Relaxed crystal structures

LiSi3B6 (Cmce), relaxed in r2SCAN:
{"group": "Cmce", "cell": {"a": 8.569, "b": 16.424, "c": 6.276}, "sites": [["B", "16g", 0.1073, 0.0867, 0.0054], ["B", "8f", 0, 0.0499, 0.2281], ["B", "8f", 0, 0.0575, 0.7763], ["B", "16g", 0.1742, 0.9978, 0.1554], ["Si", "8f", 0, 0.1162, 0.4929], ["Si", "16g", 0.26, 0.1828, 0.0641], ["Li", "8f", 0, 0.2077, 0.8305]]}

LiSi7B6 (Cmce), relaxed in r2SCAN:
{"group": "Cmce", "cell": {"a": 8.284, "b": 29.615, "c": 6.29}, "sites": [["B", "16g", 0.1091, 0.0482, 0.0057], ["B", "8f", 0, 0.0279, 0.2274], ["B", "8f", 0, 0.0318, 0.7772], ["B", "16g", 0.1768, 0.9988, 0.153], ["Si", "8f", 0, 0.0645, 0.494], ["Si", "16g", 0.258, 0.1025, 0.0643], ["Si", "16g", 0.2473, 0.1775, 0.9388], ["Si", "8f", 0, 0.2136, 0.06], ["Si", "8f", 0, 0.2113, 0.4374], ["Li", "8f", 0, 0.1114, 0.8237]]}

LiSi11B6 (Cmce), relaxed in r2SCAN:
{"group": "Cmce", "cell": {"a": 8.125, "b": 42.828, "c": 6.306}, "sites": [["B", "16g", 0.1105, 0.0334, 0.0056], ["B", "8f", 0, 0.0193, 0.2264], ["B", "8f", 0, 0.022, 0.7781], ["B", "16g", 0.1784, 0.9992, 0.1512], ["Si", "8f", 0, 0.0444, 0.494], ["Si", "16g", 0.2577, 0.0714, 0.0652], ["Si", "16g", 0.2476, 0.1231, 0.9383], ["Si", "8f", 0, 0.1482, 0.0608], ["Si", "8f", 0, 0.1473, 0.4373], ["Si", "8f", 0, 0.1999, 0.9384], ["Si", "8f", 0, 0.1993, 0.5613], ["Si", "16g", 0.2501, 0.224, 0.0614], ["Li", "8f", 0, 0.0769, 0.8193]]}

LiSiB3 (R-3m), relaxed in r2SCAN:
{"group": "R-3m", "cell": {"a": 4.912, "c": 16.612}, "sites": [["B", "18h", 0.1173, 0.2346, 0.0439], ["Si", "6c", 0, 0, 0.4298], ["Li", "6c", 0, 0, 0.2681]]}

LiSi11B6 (Pmna), relaxed in r2SCAN:
{"group": "Pmna", "cell": {"a": 8.125, "b": 21.414, "c": 6.306}, "sites": [["B", "8i", 0.1105, 0.0667, 0.0056], ["B", "4h", 0, 0.0387, 0.2264], ["B", "4h", 0, 0.0441, 0.7781], ["B", "8i", 0.1784, 0.9984, 0.1513], ["Si", "4h", 0, 0.0888, 0.494], ["Si", "8i", 0.2576, 0.1428, 0.0652], ["Si", "8i", 0.2475, 0.2462, 0.9383], ["Si", "4h", 0, 0.2966, 0.0608], ["Si", "4h", 0, 0.2943, 0.4373], ["Si", "4h", 0, 0.4001, 0.9383], ["Si", "4h", 0, 0.3984, 0.5612], ["Si", "8i", 0.251, 0.4481, 0.0614], ["Li", "4h", 0, 0.1537, 0.8194]]}

LiSi11B6 (P-1), relaxed in r2SCAN:
{"group": "P-1", "cell": {"a": 9.526, "b": 9.525, "c": 7.016, "alpha": 89.64, "beta": 90.7, "gamma": 119.92}, "sites": [["B", "2i", 0.1192, 0.0217, 0.1859], ["B", "2i", 0.9787, 0.0984, 0.1833], ["B", "2i", 0.9018, 0.8789, 0.1829], ["B", "2i", 0.8043, 0.9646, 0.0423], ["B", "2i", 0.0333, 0.8368, 0.044], ["B", "2i", 0.1629, 0.1976, 0.0454], ["Si", "2i", 0.5547, 0.905, 0.0883], ["Si", "2i", 0.0812, 0.6347, 0.0805], ["Si", "2i", 0.3586, 0.4432, 0.0832], ["Si", "2i", 0.2225, 0.048, 0.4416], ["Si", "2i", 0.9573, 0.1906, 0.4256], ["Si", "2i", 0.8119, 0.7593, 0.4229], ["Si", "2i", 0.5282, 0.9023, 0.4492], ["Si", "2i", 0.0977, 0.6217, 0.4431], ["Si", "2i", 0.3796, 0.4768, 0.4385], ["Si", "2i", 0.6685, 0.3377, 0.0469], ["Si", "2i", 0.6656, 0.3349, 0.4106], ["Li", "2i", 0.2945, 0.9079, 0.2025]]}
